Relaxed structures: Zn0.875Cd0.125Se/ZnSe0.6875Te0.3125 on Zn0.875Cd0.125Se(001)

Each layer is strained to the substrate's lattice, and an alloy is one quasirandom cell.

Bulk ZnSe0.6875Te0.3125, strained in its (001) plane (11 Se, 5 Te and 16 Zn atoms), relaxed in r2SCAN+rVV10:
32
Lattice="8.0695 0 0 0 8.0695 0 0 0 11.7478" pbc="T T T"
Zn 0.092 0.089 0.739
Zn 0.016 3.953 0.833
Zn 3.912 8.051 0.842
Zn 4.053 4.023 0.915
Se 1.979 0.008 2.289
Te 6.063 0.008 2.274
Se 2.012 4.023 2.289
Se 6.083 4.024 2.298
Zn 2.017 2.005 3.693
Zn 2.002 6.061 3.687
Zn 6.047 2.097 3.799
Zn 6.068 5.973 3.792
Se 0.032 2.016 5.132
Se 3.999 2.007 5.135
Se 0.035 6.066 5.146
Se 4.002 6.061 5.142
Zn 0.089 4.037 6.492
Zn 3.942 4.02 6.508
Zn 0.011 0.015 6.561
Zn 4.02 0.016 6.586
Se 2.001 0.022 8.002
Se 6.067 0.032 7.985
Se 2.003 4.01 7.983
Te 6.062 4.015 7.999
Zn 2.013 6.032 9.343
Zn 1.935 2.035 9.447
Zn 6.058 6.157 9.448
Zn 6.142 1.927 9.555
Se 0.037 2.033 11.016
Te 4.005 2.015 11.02
Te 0.034 6.041 11.01
Te 4.004 6.031 11.006

A superlattice of the two layers (3 Cd, 42 Se, 6 Te and 45 Zn atoms), relaxed in r2SCAN:
96
Lattice="8.0695 0 0 0 8.0695 0 0 0 34.7203" pbc="T T T"
Zn 0.015 4.027 0.733
Cd 4.02 4.05 0.721
Zn 4.028 8.037 0.675
Zn 8.055 8.046 0.706
Se 2.016 8.047 2.114
Se 6.034 8.05 2.125
Se 6.15 4.04 2.234
Se 1.915 4.045 2.252
Zn 2 1.979 3.547
Zn 6.063 1.987 3.566
Zn 1.997 6.081 3.607
Zn 6.067 6.072 3.605
Se 4.014 2.011 4.944
Se 0.014 2 4.965
Se 0 6.063 5.023
Se 4.029 6.054 4.997
Zn 0.022 0.022 6.387
Zn 4.007 0.021 6.384
Zn 0.025 4.008 6.386
Zn 4.006 4.009 6.385
Se 6.058 0.096 7.718
Se 6.052 3.925 7.74
Se 2.002 0.002 7.816
Se 2.013 4.034 7.844
Zn 1.994 2 9.245
Zn 6.078 1.993 9.238
Zn 1.99 6.072 9.242
Cd 6.084 6.057 9.254
Se 4.04 1.911 10.603
Se 0 2.019 10.706
Se 3.927 6.165 10.713
Se 0.11 6.054 10.818
Zn 0.025 0.032 12.179
Zn 4.012 0.034 12.18
Zn 0.026 4.008 12.172
Cd 4.043 4.005 12.162
Se 2.018 0.046 13.625
Se 6.055 0.017 13.579
Se 1.927 4.028 13.686
Se 6.17 4.033 13.676
Zn 6.084 2 15.046
Zn 1.995 6.077 15.011
Zn 6.078 6.085 15.019
Zn 2.007 2.036 15.074
Se 4.044 2.048 16.434
Se 4.029 6.043 16.396
Se 0.01 2.039 16.486
Se 0.012 6.063 16.452
Zn 0.076 0.004 17.833
Zn 3.961 8.066 17.775
Zn 0.016 4.064 17.906
Zn 4.051 4.059 17.866
Se 2.036 0.002 19.278
Se 2.042 4.051 19.302
Se 6.053 4.054 19.319
Te 6.036 8.066 19.321
Zn 2.035 2.008 20.687
Zn 2.042 6.077 20.71
Zn 6.042 2.111 20.806
Zn 6.034 5.972 20.843
Se 0.041 2.02 22.135
Se 4 2.013 22.163
Se 0.043 6.069 22.155
Se 3.996 6.063 22.21
Zn 0.093 4.039 23.513
Zn 0.017 0.018 23.581
Zn 4.021 0.027 23.632
Zn 3.938 4.013 23.558
Se 1.999 0.024 25.04
Se 6.073 0.031 25.022
Se 1.997 4.013 25.023
Te 6.067 4.013 25.034
Zn 2.008 6.035 26.393
Zn 1.937 2.038 26.482
Zn 6.043 6.153 26.49
Zn 6.142 1.927 26.593
Se 0.04 2.031 28.054
Te 4.003 2.004 28.07
Te 0.025 6.036 28.054
Te 3.995 6.028 28.068
Zn 0.099 0.088 29.526
Zn 0.011 3.946 29.628
Zn 4.044 4.008 29.721
Zn 3.897 8.048 29.664
Se 1.953 0.005 31.114
Te 6.081 0.009 31.059
Se 1.996 3.998 31.108
Se 6.083 4.008 31.104
Zn 1.955 6.038 32.5
Zn 1.99 1.998 32.552
Zn 6.077 2.077 32.609
Zn 6.089 5.974 32.572
Se 4.018 1.927 33.924
Se 4.008 6.125 33.861
Se 0.011 2.019 34.035
Se 0.005 6.019 34.014
